Relaxed surfaces of Ba2CeO4 (Pbam)

Miller indices refer to the conventional cell with roughly a = 6.5 Å, b = 10.8 Å, c = 3.7 Å. A slab's termination, or an adsorbate's site, needn't be the most stable one. Unless it was free, the lattice is the bulk crystal's, which may come from another functional.

A (111) slab (16 Ba, 8 Ce and 32 O atoms), relaxed in r2SCAN:
56
Lattice="7.438 0 0 1.8354 11.3525 0 0 0 27.0681" pbc="T T F"
O 1.068 2.711 8.068
Ba 2.371 8.331 8.187
Ba 5.943 2.395 8.492
O 4.103 4.122 8.567
O 8.722 10.504 8.618
O 7.347 7.956 8.72
O 4.094 0.598 9.113
Ce 2.011 4.242 9.085
Ce 6.658 9.97 9.129
Ba 5.336 6.259 9.288
Ba 1.456 0.531 9.503
O 4.486 9.177 9.577
O 2.608 6.306 9.775
O 7.289 4.651 10.085
O 6.722 1.676 10.951
O 2.181 3.235 11.083
Ba 8.078 7.222 11.309
O 6.802 9.727 11.341
Ba 4.128 1.555 11.634
O 5.417 7.013 11.848
Ce 7.46 3.442 12.007
Ce 4.655 9.057 11.99
O 3.947 11.115 12.083
Ba 3.44 5.347 12.393
Ba 8.774 10.919 12.649
O 2.597 8.348 12.758
O 5.37 3.65 13.05
O 8.244 5.218 13.047
O 4.893 0.7 14.021
O 7.767 2.268 14.018
O 4.937 8.922 14.31
Ba 6.198 6.351 14.419
Ba 2.259 0.571 14.676
O 3.588 6.156 14.985
Ce 5.677 2.476 15.061
Ce 2.88 8.213 15.078
O 2.118 10.258 15.22
Ba 1.571 4.363 15.434
O 8.17 7.543 15.727
Ba 6.894 10.049 15.759
O 3.518 2.683 15.985
O 6.414 4.242 16.117
O 5.848 1.267 16.983
O 4.926 10.964 17.293
O 3.048 8.093 17.491
Ba 4.243 5.387 17.565
Ba 2.198 11.011 17.78
Ce 8.314 7.3 17.94
Ce 3.688 1.676 17.983
O 1.605 5.32 17.955
O 7.625 9.314 18.348
O 1.596 1.796 18.501
O 6.251 6.766 18.45
Ba 7.194 3.523 18.576
Ba 5.164 8.94 18.881
O 4.631 3.207 19

A (101) slab (16 Ba, 8 Ce and 32 O atoms), relaxed in r2SCAN:
56
Lattice="7.438 0 0 0 10.8902 0 0 0 28.8664" pbc="T T F"
O 5.725 1.83 8.497
Ba 2.381 9.098 8.645
O 1.365 0.377 8.698
Ba 3.163 2.132 8.946
Ce 6.635 0.054 9.025
O 7.322 8.859 9.186
O 4.525 10.162 9.754
O 4.019 5.049 9.898
O 1.272 3.565 10.075
Ba 5.347 7.413 10.2
Ba 6.086 3.549 10.469
Ce 2.043 5.445 10.653
O 2.657 7.563 10.756
O 6.774 0.425 11.235
O 7.314 6.03 11.408
O 3.918 1.935 11.492
Ba 0.631 8.904 11.888
Ce 4.651 10.826 12.008
Ba 1.32 1.865 12.164
O 5.437 8.814 12.477
O 2.222 5.041 12.835
O 2.585 10.352 12.962
O 6.753 3.461 13.13
Ba 3.45 7.409 13.51
Ba 4.141 3.486 13.743
Ce 0.029 5.463 13.658
O 0.794 7.453 14.139
O 4.948 0.473 14.281
O 5.388 5.918 14.586
O 2.103 2.008 14.727
Ba 6.195 8.931 15.123
Ce 2.869 0.017 15.208
Ba 6.885 1.964 15.356
O 3.582 8.906 15.736
O 0.313 4.907 15.904
O 0.676 10.486 16.031
O 4.899 3.369 16.39
Ba 1.578 7.31 16.702
Ce 5.685 5.381 16.858
Ba 2.267 3.459 16.978
O 6.418 7.38 17.374
O 3.022 0.585 17.459
O 3.562 5.87 17.631
O 0.24 2.118 18.11
Ce 0.855 0 18.214
Ba 4.25 8.994 18.398
Ba 4.989 1.968 18.666
O 1.626 9.01 18.792
O 6.317 10.494 18.968
O 5.811 4.717 19.113
O 3.014 3.413 19.681
Ce 3.7 5.499 19.842
Ba 7.173 7.577 19.92
Ba 0.517 3.653 20.222
O 1.533 5.822 20.168
O 4.611 7.275 20.37

A (010) slab (4 Ba, 2 Ce and 8 O atoms), relaxed in r2SCAN:
14
Lattice="3.6948 0 0 0 6.4554 0 0 0 25.2547" pbc="T T F"
Ba 0 0.516 8.123
O 1.847 2.074 8.053
O 0 4.706 9.486
Ce 1.847 3.281 9.853
O 0 1.884 10.378
O 1.847 4.083 11.885
Ba 0 6.052 11.887
O 1.847 0.855 13.369
Ba 0 2.825 13.368
O 0 5.111 14.876
Ce 1.847 0.053 15.401
O 0 1.478 15.769
Ba 0 3.743 17.131
O 1.847 5.302 17.201

A (011) slab (12 Ba, 6 Ce and 24 O atoms), relaxed in r2SCAN:
42
Lattice="6.4554 0 0 0 11.4999 0 0 0 25.8355" pbc="T T F"
O 2.416 2.787 7.95
Ba 2.78 8.647 8.032
Ce 3.173 4.49 8.754
O 4.685 9.846 8.903
O 3.895 6.419 9.045
O 1.522 10.773 8.995
Ba 3.635 0.647 9.148
Ba 0.481 2.093 9.657
O 1.019 7.881 9.667
O 4.657 3.539 10.015
Ce 6.447 9.775 10.22
O 1.806 4.404 10.452
Ba 6.06 5.962 10.732
O 5.642 0.24 10.947
O 2.354 1.516 11.378
Ba 2.858 7.345 11.492
O 5.139 8.613 11.924
Ce 3.265 3.36 12.136
O 1.395 9.587 12.285
Ba 3.64 10.973 12.613
O 4.143 5.271 12.676
Ba 0.412 0.935 13.223
O 0.915 6.637 13.16
O 4.622 2.321 13.55
Ce 0.037 8.548 13.7
O 1.911 3.295 13.911
Ba 6.086 4.563 14.343
O 5.582 10.391 14.457
O 2.415 0.168 14.888
Ba 2.833 5.946 15.103
O 5.033 7.504 15.384
Ce 3.22 2.133 15.616
O 1.43 8.369 15.821
O 4.247 4.027 16.169
Ba 3.709 9.815 16.179
Ba 0.407 11.261 16.688
O 4.75 1.135 16.841
O 0.667 5.489 16.791
O 1.458 2.062 16.932
Ce 6.401 7.418 17.081
Ba 6.007 3.261 17.803
O 5.644 9.121 17.885
